Relaxed structures: I4/mcm Ba3SiO5(110) on Pmc21 AlGaN2(100) [wurtzite (11-20)]

1 cell of Ba3SiO5(110) on 2 of AlGaN2(100), with [1-1-1] along [01-1]; the film is strained by −0.8% and −3.3% in the plane and +2.1% along its normal. The learned potential PET-MAD placed the film on the substrate, for up to three pairs of terminations. DFT then relaxed up to 6 Å on each side of the interface, with the rest of the substrate held and the rest of the film rigid, and the same atoms of each slab alone.

The interface (24 Al, 24 Ba, 24 Ga, 48 N, 40 O and 8 Si atoms), relaxed in r2SCAN+rVV10:
168
Lattice="5.0877 5.4351 0 -5.0877 5.4351 0 0 0 53.76" pbc="T T F"
N 0.616 0.947 7.222
N -1.93 4.485 7.222
N 3.158 4.485 7.222
N 0.616 6.382 7.222
Ga -0.12 4.695 7.402
Ga -2.664 6.171 7.402
Ga 2.424 6.171 7.402
Ga -0.12 10.13 7.402
Al 0.004 1.836 8.73
Al -2.543 3.597 8.729
Al 2.545 3.597 8.729
Al 0.004 7.271 8.73
N 0.656 3.588 8.756
N -1.884 7.28 8.755
N 3.203 7.28 8.755
N 0.656 9.024 8.756
N 0.579 0.952 10.332
N -1.966 4.481 10.331
N 3.122 4.481 10.331
N 0.579 6.388 10.332
Ga -0.004 4.528 10.355
Ga -2.547 6.341 10.355
Ga 2.541 6.341 10.355
Ga -0.004 9.963 10.355
Al -0.002 1.818 11.906
Al -2.546 3.617 11.906
N 0.649 3.585 11.905
Al 2.541 3.617 11.906
N -1.894 7.285 11.905
Al -0.002 7.253 11.906
N 3.194 7.285 11.905
N 0.649 9.02 11.905
N 0.58 0.944 13.474
N -1.963 4.491 13.474
Ga -0.002 4.52 13.474
N 3.124 4.491 13.474
Ga -2.546 6.35 13.474
N 0.58 6.379 13.474
Ga 2.542 6.35 13.474
Ga -0.002 9.955 13.474
Al 0 1.816 15.045
Al -2.544 3.619 15.045
N 0.655 3.581 15.045
Al 2.544 3.619 15.045
N -1.889 7.289 15.045
Al 0 7.251 15.045
N 3.199 7.289 15.045
N 0.655 9.017 15.045
N 0.58 0.944 16.616
N -1.963 4.491 16.616
Ga -0.002 4.52 16.616
N 3.124 4.491 16.616
Ga -2.546 6.35 16.616
N 0.58 6.379 16.616
Ga 2.542 6.35 16.616
Ga -0.002 9.955 16.616
Al 0 1.816 18.186
Al -2.544 3.619 18.186
N 0.655 3.581 18.186
Al 2.544 3.619 18.186
N -1.889 7.289 18.186
Al 0 7.251 18.186
N 3.199 7.289 18.186
N 0.655 9.017 18.186
N 0.592 0.93 19.728
N 0.588 6.368 19.743
N -1.962 4.488 19.772
Ga -0.004 4.516 19.761
N 3.123 4.489 19.774
Ga -2.538 6.346 19.756
Ga 2.545 6.346 19.755
Ga -0.004 9.947 19.759
Al 0.002 1.819 21.253
N 0.647 3.59 21.337
N -1.886 7.284 21.322
Al 0.002 7.257 21.282
N 3.199 7.282 21.322
N 0.646 9.024 21.327
Al -2.547 3.622 21.367
Al 2.545 3.62 21.37
N 0.608 0.928 22.817
Ga -0.011 4.54 22.939
Ga -2.526 6.342 22.916
Ga 2.542 6.335 22.912
N 0.592 6.372 22.876
Ga -0.003 9.969 22.942
N -1.958 4.493 22.958
N 3.117 4.489 22.97
Al -0.137 2.022 24.057
Al -0.111 7.5 24.156
N -1.867 7.291 24.436
N 3.214 7.287 24.421
N 0.659 3.561 24.477
N 0.681 9.052 24.455
Al -2.584 3.605 24.572
Al 2.523 3.598 24.587
O -2.127 4.058 26.252
O 2.656 4.05 26.325
Ba -2.474 6.511 26.795
Ba 2.739 6.56 26.82
Ba 0.197 3.917 27.116
O 0.153 7.233 27.703
O 0.132 0.412 27.761
Ba 3.481 3.855 29.009
Ba -3.157 3.866 29.068
Si 0.149 6.481 29.143
Si 0.145 1.25 29.15
O -1.177 2.21 29.197
O 1.467 2.208 29.194
O -1.182 5.538 29.239
O 1.47 5.525 29.256
O 0.146 0.204 30.404
O 0.147 7.579 30.356
Ba 0.152 3.86 31.054
O -2.453 3.867 31.687
O 2.74 3.85 31.711
Ba -2.394 6.589 31.726
Ba 2.692 6.57 31.731
Ba 0.144 9.3 32.447
O 0.114 2.098 33.027
O 0.176 5.636 33.026
Si 0.132 1.138 34.354
Ba 1.988 3.847 34.353
Ba -1.703 3.878 34.354
O -3.623 5.633 34.353
O 3.922 5.584 34.353
Si 0.155 6.592 34.355
O -1.18 7.53 34.357
O 1.449 7.586 34.354
O 0.111 2.097 35.681
O 0.179 5.633 35.682
Ba 0.143 9.3 36.261
O -2.401 3.862 36.971
O 2.688 3.862 36.971
Ba -2.402 6.582 36.974
Ba 2.686 6.582 36.967
Ba 0.144 3.864 37.68
O 0.175 0.2 38.259
O 0.113 7.533 38.26
Si 0.155 1.157 39.588
O -1.18 2.095 39.591
O 1.449 2.151 39.587
Ba -3.099 3.847 39.586
Ba 3.385 3.878 39.587
O -1.165 5.584 39.586
O 1.464 5.632 39.587
Si 0.132 6.573 39.587
O 0.179 0.198 40.916
O 0.111 7.532 40.914
Ba 0.143 3.866 41.529
Ba -2.4 6.584 42.241
Ba 2.687 6.583 42.25
O -2.345 3.859 42.283
O 2.633 3.867 42.282
Ba 0.146 9.302 42.893
O 0.137 1.922 43.484
O 0.148 5.801 43.481
Si 0.139 1.064 44.895
Ba -1.59 3.869 44.918
Ba 1.881 3.857 44.92
O -3.672 5.448 44.936
O 3.955 5.442 44.938
Si 0.15 6.662 44.89
O -1.127 7.714 44.934
O 1.423 7.718 44.927
O 0.137 2.128 46.092
O 0.155 5.6 46.09
Ba 0.147 9.296 46.534

The strained slab of I4/mcm Ba3SiO5(110) alone (24 Ba, 40 O and 8 Si atoms), relaxed in r2SCAN+rVV10:
72
Lattice="5.0877 5.4351 0 -5.0877 5.4351 0 0 0 33.6" pbc="T T F"
O -2.141 3.643 6.831
O 2.442 3.635 6.831
Ba -2.393 6.625 6.981
Ba 2.69 6.634 6.981
Ba 0.152 3.907 7.581
O 0.148 0.504 7.925
O 0.151 7.202 7.92
Ba -3.15 3.872 9.289
Ba 3.449 3.868 9.283
Si 0.148 1.229 9.389
Si 0.151 6.511 9.398
O -1.18 2.171 9.49
O 1.476 2.169 9.492
O -1.182 5.575 9.505
O 1.483 5.572 9.504
O -4.941 5.577 10.604
O 0.151 7.614 10.593
Ba 0.149 3.863 11.331
O -2.428 3.871 11.989
O 2.724 3.856 11.99
Ba -2.401 6.585 11.98
Ba 2.697 6.584 11.985
Ba 0.148 9.303 12.704
O 0.117 2.1 13.285
O 0.179 5.638 13.284
Si 0.136 1.141 14.611
Ba -1.699 3.881 14.612
Ba 1.992 3.85 14.611
O -3.62 5.636 14.611
O 3.926 5.587 14.611
Si 0.158 6.595 14.613
O -1.176 7.533 14.615
O 1.453 7.589 14.612
O 0.114 2.1 15.939
O 0.183 5.636 15.94
Ba 0.147 9.303 16.519
O -2.397 3.865 17.229
O 2.692 3.865 17.229
Ba -2.398 6.585 17.232
Ba 2.69 6.585 17.224
Ba 0.148 3.867 17.937
O 0.179 0.204 18.517
O 0.117 7.536 18.518
Si 0.158 1.16 19.846
O -1.176 2.098 19.848
O 1.453 2.154 19.845
Ba -3.096 3.85 19.844
Ba 3.389 3.881 19.845
O -1.162 5.587 19.844
O 1.468 5.636 19.844
Si 0.136 6.576 19.845
O 0.183 0.201 21.173
O 0.114 7.535 21.172
Ba 0.147 3.869 21.786
O -2.341 3.862 22.541
O 2.636 3.87 22.54
Ba -2.396 6.587 22.498
Ba 2.691 6.586 22.508
Ba 0.149 9.305 23.15
O 0.14 1.925 23.742
O 0.151 5.804 23.738
Si 0.153 6.665 25.148
Si 0.142 1.067 25.153
Ba -1.586 3.872 25.176
Ba 1.885 3.86 25.178
O 3.958 5.445 25.195
O -3.668 5.451 25.194
O -1.123 7.717 25.192
O 1.427 7.721 25.185
O 0.141 2.131 26.35
O 0.159 5.604 26.348
Ba 0.151 9.299 26.792

The interface (24 Al, 24 Ba, 24 Ga, 48 N, 40 O and 8 Si atoms), relaxed in r2SCAN+rVV10:
168
Lattice="5.0877 5.4351 0 -5.0877 5.4351 0 0 0 53.76" pbc="T T F"
N 0.689 3.591 7.195
N -1.853 7.279 7.194
N 3.234 7.279 7.194
N 0.689 9.027 7.195
Al -0.094 1.993 7.406
Al -2.639 3.441 7.41
Al 2.449 3.441 7.41
Al -0.094 7.428 7.406
Ga 0.01 4.534 8.712
Ga -2.534 6.335 8.711
Ga 2.554 6.335 8.711
Ga 0.01 9.969 8.712
N 0.597 0.937 8.762
N -1.947 4.497 8.764
N 3.14 4.497 8.764
N 0.597 6.372 8.762
N 0.65 3.593 10.328
N -1.893 7.277 10.328
N 3.195 7.277 10.328
N 0.65 9.028 10.328
Al 0.003 1.819 10.353
Al -2.542 3.615 10.354
Al 2.545 3.615 10.354
Al 0.003 7.254 10.353
N 0.588 0.94 11.906
N -1.956 4.494 11.906
Ga 0.003 4.521 11.903
N 3.132 4.494 11.906
Ga -2.541 6.348 11.903
Ga 2.547 6.348 11.903
N 0.588 6.375 11.906
Ga 0.004 9.956 11.903
Al 0 1.816 13.471
Al -2.544 3.619 13.471
N 0.655 3.581 13.471
Al 2.544 3.619 13.471
N -1.889 7.289 13.471
Al 0 7.251 13.471
N 3.199 7.289 13.471
N 0.655 9.017 13.471
N 0.58 0.944 15.042
N -1.963 4.491 15.042
Ga -0.002 4.52 15.042
N 3.124 4.491 15.042
Ga -2.546 6.35 15.042
N 0.58 6.379 15.042
Ga 2.542 6.35 15.042
Ga -0.002 9.955 15.042
Al 0 1.816 16.613
Al -2.544 3.619 16.613
N 0.655 3.581 16.613
Al 2.544 3.619 16.613
N -1.889 7.289 16.613
Al 0 7.251 16.613
N 3.199 7.289 16.613
N 0.655 9.017 16.613
N 0.58 0.944 18.183
N -1.963 4.491 18.183
Ga -0.002 4.52 18.183
N 3.124 4.491 18.183
Ga -2.546 6.35 18.183
N 0.58 6.379 18.183
Ga 2.542 6.35 18.183
Ga -0.002 9.955 18.183
N -1.885 7.292 19.736
N 3.199 7.29 19.746
Al 0 1.821 19.75
Al -2.547 3.621 19.759
N 0.648 3.59 19.77
Al 2.54 3.623 19.755
Al 0.005 7.257 19.75
N 0.65 9.027 19.77
N 0.584 0.944 21.309
N -1.964 4.482 21.334
N 3.122 4.484 21.321
Ga -2.55 6.335 21.26
Ga 2.542 6.336 21.285
N 0.59 6.377 21.307
Ga 0 4.518 21.367
Ga -0.003 9.95 21.369
N -1.861 7.289 22.841
Al 0.005 1.821 22.895
Al -2.546 3.601 22.933
Al 2.548 3.601 22.924
Al 0.024 7.253 22.894
N 3.212 7.287 22.888
N 0.654 3.576 22.959
N 0.66 9.012 22.956
Ga -2.662 6.159 24.098
Ga 2.443 6.114 24.174
N 0.62 0.91 24.379
N 3.166 4.464 24.425
N 0.624 6.343 24.387
N -1.937 4.506 24.457
Ga -0.01 4.519 24.569
Ga -0.046 9.953 24.564
O 0.114 4.114 26.42
O 0.399 9.552 26.366
Ba 0.194 1.571 26.824
Ba 0.086 7.043 26.802
Ba -2.342 4.223 27.157
O 2.705 6.322 27.736
O -2.395 7.708 27.775
Ba 0.949 4.271 29.041
Ba -0.605 9.703 29.078
O -3.709 5.926 29.223
O -1.065 5.92 29.217
Si -2.385 6.88 29.171
Si 2.701 7.083 29.17
O -1.065 2.604 29.276
O 1.372 8.029 29.262
O 2.702 5.994 30.391
O -2.378 7.929 30.423
Ba -2.381 4.271 31.076
Ba 0.16 1.556 31.745
O 0.207 4.264 31.746
Ba 0.161 6.979 31.749
O 0.109 9.712 31.728
Ba 2.703 4.266 32.472
O -2.354 6.037 33.051
O 2.672 7.934 33.052
O 1.378 2.496 34.383
Ba -0.541 4.249 34.378
O 1.393 5.985 34.378
O 4.022 6.034 34.378
Si -2.375 6.993 34.38
Si 2.69 6.975 34.379
O -1.081 7.987 34.379
Ba 0.855 9.715 34.379
O -2.35 6.035 35.708
O 2.669 7.933 35.706
Ba 2.701 4.267 36.286
Ba 0.157 1.548 36.999
O 0.159 4.263 36.996
Ba 0.157 6.983 36.992
O 0.157 9.698 36.996
Ba -2.385 4.266 37.705
O 2.734 6.037 38.284
O -2.416 7.934 38.285
O -1.081 2.552 39.612
Ba 0.855 4.28 39.612
O -3.695 5.985 39.611
O -1.065 6.034 39.612
Si -2.397 6.975 39.612
Si 2.713 6.993 39.613
O 1.378 7.931 39.616
Ba -0.541 9.684 39.611
O 2.737 6.035 40.941
O -2.419 7.933 40.939
Ba -2.386 4.268 41.554
Ba 0.158 1.55 42.266
O 0.103 4.268 42.307
Ba 0.157 6.984 42.275
O 0.213 9.696 42.309
Ba 2.704 4.268 42.918
O -2.382 6.203 43.506
O 2.695 7.759 43.509
Ba -0.648 4.258 44.945
Si 2.697 6.901 44.92
Si -2.38 7.064 44.915
Ba 0.969 9.706 44.944
O 1.432 2.68 44.959
O 1.425 5.844 44.963
O 3.974 5.85 44.962
O -1.106 8.119 44.952
O -2.375 6.002 46.115
O 2.696 7.965 46.117
Ba 2.705 4.263 46.559

The interface (24 Al, 24 Ba, 24 Ga, 48 N, 40 O and 8 Si atoms), relaxed in r2SCAN+rVV10:
168
Lattice="5.0877 5.4351 0 -5.0877 5.4351 0 0 0 51.84" pbc="T T F"
N 0.689 3.591 6.591
N -1.853 7.279 6.591
N 3.234 7.279 6.591
N 0.689 9.027 6.591
Al -0.094 1.993 6.803
Al -2.639 3.441 6.806
Al 2.449 3.441 6.806
Al -0.094 7.428 6.803
Ga 0.01 4.534 8.108
Ga -2.534 6.335 8.107
Ga 2.554 6.335 8.107
Ga 0.01 9.969 8.108
N 0.597 0.937 8.159
N -1.947 4.497 8.161
N 3.14 4.497 8.161
N 0.597 6.372 8.159
Al 0.003 1.819 9.749
N 0.65 3.593 9.725
N -1.893 7.277 9.725
Al 0.003 7.254 9.749
N 3.195 7.277 9.725
N 0.65 9.028 9.725
Al -2.542 3.615 9.751
Al 2.545 3.615 9.751
N 0.588 0.94 11.303
N -1.956 4.494 11.303
Ga 0.003 4.521 11.299
N 3.132 4.494 11.303
Ga -2.541 6.348 11.299
Ga 2.547 6.348 11.299
N 0.588 6.375 11.303
Ga 0.004 9.956 11.299
Al 0 1.816 12.868
Al -2.544 3.619 12.868
N 0.655 3.581 12.868
Al 2.544 3.619 12.868
N -1.889 7.289 12.868
Al 0 7.251 12.868
N 3.199 7.289 12.868
N 0.655 9.017 12.868
N 0.58 0.944 14.438
N -1.963 4.491 14.438
Ga -0.002 4.52 14.438
N 3.124 4.491 14.438
Ga -2.546 6.35 14.438
N 0.58 6.379 14.438
Ga 2.542 6.35 14.438
Ga -0.002 9.955 14.438
Al 0 1.816 16.009
Al -2.544 3.619 16.009
N 0.655 3.581 16.009
Al 2.544 3.619 16.009
N -1.889 7.289 16.009
Al 0 7.251 16.009
N 3.199 7.289 16.009
N 0.655 9.017 16.009
N 0.58 0.944 17.58
N -1.963 4.491 17.58
Ga -0.002 4.52 17.58
N 3.124 4.491 17.58
Ga -2.546 6.35 17.58
N 0.58 6.379 17.58
Ga 2.542 6.35 17.58
Ga -0.002 9.955 17.58
Al 2.539 3.624 19.144
N -1.883 7.292 19.13
Al 0.011 7.26 19.143
Al -0.006 1.821 19.155
Al -2.544 3.61 19.152
N 0.647 3.59 19.164
N 3.194 7.277 19.162
N 0.652 9.031 19.165
N 0.582 0.966 20.733
N -1.971 4.471 20.724
Ga -0.007 4.532 20.747
N 3.126 4.478 20.703
Ga -2.543 6.337 20.65
Ga 2.554 6.329 20.744
N 0.597 6.384 20.695
Ga -0.006 9.965 20.749
Al -0.025 1.882 22.326
Al -2.547 3.541 22.32
Al 2.53 3.608 22.282
N -1.845 7.279 22.253
Al 0.069 7.252 22.274
N 0.635 3.63 22.355
N 3.188 7.229 22.361
N 0.649 9.049 22.361
Ga -2.751 6.044 23.368
N 0.642 1.059 23.837
N 3.165 4.399 23.787
N -1.994 4.455 23.823
N 0.634 6.407 23.825
Ga -0.082 10.195 23.837
Ga -0.1 4.638 23.905
Ga 2.505 6.155 23.918
Ba -1.142 7.659 25.285
O 3.346 6.445 25.7
O -0.102 4.268 25.803
O 0.088 9.88 25.87
Ba -2.765 3.157 26.582
Si 3.895 5.219 26.655
Ba 0.984 2.183 26.879
O 2.873 4.04 27.081
Si -0.424 5.233 27.101
O -1.967 5.832 27.077
O 0.556 6.514 27.235
O 4.461 5.893 28.045
O -0.352 4.199 28.351
Ba -0.712 8.127 28.929
Ba 1.875 5.33 29.478
O 1.93 8.123 29.485
O 1.87 2.433 29.605
Ba -3.07 5.286 29.775
Ba -0.643 2.481 30.232
O -0.655 6.255 30.904
O -0.593 9.793 30.903
O 0.68 0.874 32.231
O -1.934 4.307 32.23
O 0.695 4.355 32.23
Si -0.637 5.296 32.231
Si 4.473 5.314 32.232
O 3.139 6.252 32.234
Ba -2.472 8.036 32.231
Ba 1.22 8.005 32.23
O -0.658 6.255 33.558
O -0.59 9.791 33.559
Ba -0.626 2.588 34.138
O 1.918 2.585 34.848
Ba -3.17 5.304 34.843
O 1.919 8.02 34.848
Ba 1.917 5.305 34.851
Ba -0.624 8.022 35.556
O -0.655 0.82 36.137
O -0.593 4.358 36.136
Ba 1.22 2.57 37.463
O 3.154 4.307 37.463
Si -0.614 5.314 37.465
Si 4.451 5.296 37.464
O -1.949 6.252 37.467
O 0.68 6.309 37.464
Ba 2.616 8.036 37.464
O 0.696 9.79 37.463
O -0.658 0.82 38.791
O -0.59 4.356 38.792
Ba -0.626 8.023 39.371
O 1.919 2.585 40.081
Ba -3.17 5.305 40.084
Ba 1.917 5.304 40.077
O 1.918 8.02 40.081
Ba -0.623 2.579 40.749
O -0.628 6.339 41.476
O -0.62 9.737 41.463
O 0.705 0.891 42.595
O -1.957 4.296 42.568
O 0.707 4.294 42.564
O 3.134 6.321 42.598
Si -0.624 5.235 42.671
Si 4.465 5.38 42.688
Ba -2.421 8.032 42.791
Ba 1.176 8.028 42.784
O -0.621 10.073 44.142
O -0.623 5.92 44.153
Ba -0.617 2.653 44.509
Ba -3.169 5.36 45.099
Ba 1.924 5.374 45.102
O 1.666 2.337 45.262
O 2.182 7.78 45.264

The strained slab of I4/mcm Ba3SiO5(110) alone (24 Ba, 40 O and 8 Si atoms), relaxed in r2SCAN+rVV10:
72
Lattice="5.0877 5.4351 0 -5.0877 5.4351 0 0 0 33.6" pbc="T T F"
Ba -0.604 8.369 6.778
O -0.602 4.278 7.238
O -0.622 0.771 7.319
O -1.872 6.588 8.067
O 0.654 6.585 8.11
Si -0.613 5.521 8.255
Ba -2.358 2.648 8.462
Ba 1.127 2.629 8.451
Si 4.465 5.309 8.646
O 3.186 4.271 8.702
O 0.669 9.721 8.711
O -0.634 4.868 9.783
O -0.631 0.872 9.947
Ba -0.623 7.891 10.439
O 1.855 2.595 11.087
Ba 1.987 5.302 11.143
O 1.982 8.02 11.096
Ba -3.237 5.3 11.165
Ba -0.624 2.672 11.857
O -0.66 6.256 12.469
O -0.598 9.794 12.468
O 0.675 0.874 13.796
O -1.939 4.307 13.795
O 0.691 4.356 13.796
Si -0.642 5.297 13.796
Si 4.468 5.315 13.797
O 3.134 6.253 13.8
Ba -2.477 8.037 13.796
Ba 1.215 8.006 13.795
O -0.663 6.255 15.123
O -0.595 9.792 15.125
Ba -0.631 2.589 15.704
O 1.913 2.586 16.413
Ba -3.175 5.305 16.409
Ba 1.912 5.306 16.416
O 1.914 8.021 16.414
Ba -0.629 8.023 17.122
O -0.66 0.821 17.703
O -0.598 4.359 17.701
Ba 1.215 2.571 19.029
O 3.148 4.307 19.028
Si -0.619 5.315 19.03
Si 4.446 5.297 19.029
O -1.954 6.253 19.033
O 0.675 6.309 19.03
Ba 2.611 8.037 19.029
O 0.691 9.791 19.029
O -0.663 0.82 20.357
O -0.595 4.357 20.358
Ba -0.631 8.024 20.937
O 1.914 2.585 21.647
Ba -3.175 5.306 21.65
Ba 1.912 5.305 21.642
O 1.913 8.021 21.647
Ba -0.628 2.58 22.315
O -0.633 6.34 23.042
O -0.625 9.738 23.029
O -1.962 4.297 24.133
O 0.702 4.295 24.13
O 0.7 0.892 24.16
Si -0.629 5.236 24.237
O 3.129 6.322 24.163
Si 4.46 5.381 24.253
Ba 1.171 8.029 24.35
Ba -2.426 8.033 24.357
O -0.628 5.921 25.718
O -0.626 10.074 25.708
Ba -0.622 2.654 26.075
Ba -3.174 5.361 26.665
Ba 1.919 5.375 26.667
O 1.661 2.337 26.827
O 2.177 7.781 26.83
